Relaxed structures: Cr(110) on Sn-ended Zr2SnC(0001) (211 MAX structure)

The metal film is strained to fit the substrate, and the learned potential PET-MAD placed it. DFT then relaxed the substrate's upper half and the film's two nearest planes, with the rest of the film rigid.

The substrate's slab alone (10 C, 10 Sn and 20 Zr atoms), relaxed in r2SCAN+rVV10:
40
Lattice="5.0483 -2.9146 0 1.6828 8.7439 0 0 0 31.5239" pbc="T T F"
Zr 1.681 -0.967 5.5
Zr 5.047 -0.967 5.5
Zr 3.364 1.947 5.5
Zr 1.681 4.862 5.5
Zr 5.047 4.862 5.5
C 5.047 -2.91 6.723
C 3.364 0.004 6.723
C 1.681 2.919 6.723
C 5.047 2.919 6.723
C 3.364 5.834 6.723
Zr 3.364 -1.939 7.977
Zr 1.681 0.976 7.977
Zr 5.047 0.976 7.977
Zr 3.364 3.89 7.977
Zr 1.681 6.805 7.977
Sn 1.683 -0.972 10.399
Sn 5.048 -0.972 10.399
Sn 3.366 1.943 10.399
Sn 1.683 4.858 10.399
Sn 5.048 4.858 10.399
Zr 3.368 -1.944 12.806
Zr 1.686 0.969 12.81
Zr 5.049 0.967 12.811
Zr 3.365 3.881 12.807
Zr 1.684 6.796 12.804
C 0.005 -0.001 14.048
C 3.365 5.827 14.047
C 3.368 0.001 14.06
C 1.684 2.913 14.058
C 5.048 2.908 14.053
Zr 5.049 -0.972 15.305
Zr 3.36 1.951 15.315
Zr 1.681 4.861 15.304
Zr 5.046 4.857 15.284
Zr 3.364 7.772 15.3
Sn 5.075 6.741 17.849
Sn 1.704 0.932 17.894
Sn 5.083 0.94 17.892
Sn 3.401 3.932 17.893
Sn 1.692 6.815 17.857

The substrate's slab alone (10 C, 10 Sn and 20 Zr atoms), relaxed in r2SCAN+rVV10:
40
Lattice="5.0483 -2.9146 0 1.6828 8.7439 0 0 0 31.5239" pbc="T T F"
Zr 1.681 -0.967 5.5
Zr 5.047 -0.967 5.5
Zr 3.364 1.947 5.5
Zr 1.681 4.862 5.5
Zr 5.047 4.862 5.5
C 5.047 -2.91 6.723
C 3.364 0.004 6.723
C 1.681 2.919 6.723
C 5.047 2.919 6.723
C 3.364 5.834 6.723
Zr 3.364 -1.939 7.977
Zr 1.681 0.976 7.977
Zr 5.047 0.976 7.977
Zr 3.364 3.89 7.977
Zr 1.681 6.805 7.977
Sn 1.683 -0.972 10.399
Sn 5.048 -0.972 10.399
Sn 3.366 1.943 10.399
Sn 1.683 4.858 10.399
Sn 5.048 4.858 10.399
Zr 3.366 -1.943 12.805
Zr 1.683 0.972 12.805
Zr 5.048 0.971 12.805
Zr 3.366 3.886 12.805
Zr 1.683 6.801 12.805
C 0 0 14.052
C 3.365 0 14.052
C 1.683 2.914 14.052
C 5.048 2.914 14.052
C 3.365 5.829 14.052
Zr 1.683 -0.971 15.295
Zr 5.048 -0.971 15.295
Zr 3.366 1.943 15.295
Zr 1.683 4.858 15.295
Zr 5.048 4.858 15.295
Sn 1.683 0.97 17.868
Sn 5.048 0.97 17.868
Sn 3.365 3.885 17.868
Sn 1.683 6.799 17.868
Sn 5.048 6.799 17.868

The strained film alone (32 Cr atoms), relaxed in r2SCAN+rVV10:
32
Lattice="5.0483 -2.9146 0 1.6828 8.7439 0 0 0 31.5239" pbc="T T F"
Cr 4.976 -1.411 20.141
Cr 2.452 0.046 20.141
Cr 4.766 1.139 20.141
Cr 2.242 2.597 20.141
Cr 4.556 3.69 20.141
Cr 2.032 5.147 20.141
Cr 4.345 6.24 20.141
Cr 1.821 7.697 20.141
Cr 3.714 -0.682 22.224
Cr 1.19 0.775 22.224
Cr 3.504 1.868 22.224
Cr 5.817 2.961 22.224
Cr 0.98 3.325 22.224
Cr 3.293 4.418 22.224
Cr 5.607 5.511 22.224
Cr 3.083 6.968 22.224
Cr 4.976 -1.411 24.309
Cr 2.452 0.046 24.309
Cr 4.766 1.139 24.309
Cr 2.242 2.596 24.309
Cr 4.555 3.689 24.309
Cr 2.031 5.147 24.309
Cr 4.345 6.24 24.309
Cr 1.821 7.697 24.309
Cr 3.714 -0.683 26.392
Cr 1.19 0.775 26.392
Cr 3.504 1.868 26.392
Cr 5.817 2.961 26.392
Cr 0.979 3.325 26.392
Cr 3.293 4.418 26.392
Cr 5.607 5.511 26.392
Cr 3.083 6.968 26.392

The substrate's slab alone (10 C, 10 Sn and 20 Zr atoms), relaxed in r2SCAN+rVV10:
40
Lattice="5.0483 -2.9146 0 1.6828 8.7439 0 0 0 31.5239" pbc="T T F"
Zr 1.681 -0.967 5.5
Zr 5.047 -0.967 5.5
Zr 3.364 1.947 5.5
Zr 1.681 4.862 5.5
Zr 5.047 4.862 5.5
C 5.047 -2.91 6.723
C 3.364 0.004 6.723
C 1.681 2.919 6.723
C 5.047 2.919 6.723
C 3.364 5.834 6.723
Zr 3.364 -1.939 7.977
Zr 1.681 0.976 7.977
Zr 5.047 0.976 7.977
Zr 3.364 3.89 7.977
Zr 1.681 6.805 7.977
Sn 1.683 -0.972 10.399
Sn 5.048 -0.972 10.399
Sn 3.366 1.943 10.399
Sn 1.683 4.858 10.399
Sn 5.048 4.858 10.399
Zr 1.681 0.967 12.797
Zr 5.051 0.969 12.799
Zr 3.368 3.885 12.802
Zr 1.684 6.797 12.805
Zr 5.05 6.794 12.801
C 3.369 -0.003 14.039
C 1.682 2.913 14.044
C 6.73 5.827 14.05
C 5.05 2.914 14.05
C 3.369 5.825 14.051
Zr 1.687 -0.966 15.289
Zr 5.046 -0.97 15.297
Zr 3.358 1.942 15.286
Zr 1.684 4.855 15.3
Zr 5.046 4.858 15.312
Sn 1.744 6.791 17.85
Sn 3.368 -1.923 17.875
Sn 1.685 0.968 17.865
Sn 5.037 0.993 17.862
Sn 3.369 3.828 17.88
